Relaxed surfaces of Ba3Sn2O5S2 (I4/mmm)

Miller indices refer to the conventional cell with roughly a = 4.2 Å, c = 23.4 Å. A slab's termination, or an adsorbate's site, needn't be the most stable one. Unless it was free, the lattice is the bulk crystal's, which may come from another functional.

A (001) slab (3 Ba, 5 O, 2 S and 2 Sn atoms), relaxed in r2SCAN+rVV10:
12
Lattice="4.2586 0 0 0 4.2586 0 0 0 24.8957" pbc="T T F"
S 0 0 7.894
Ba 2.129 2.129 8.506
Sn 0 0 10.416
O 2.129 0 10.452
O 0 2.129 10.452
O 0 0 12.448
Ba 2.129 2.129 12.448
O 2.129 0 14.443
O 0 2.129 14.443
Sn 0 0 14.48
Ba 2.129 2.129 16.389
S 0 0 17.002
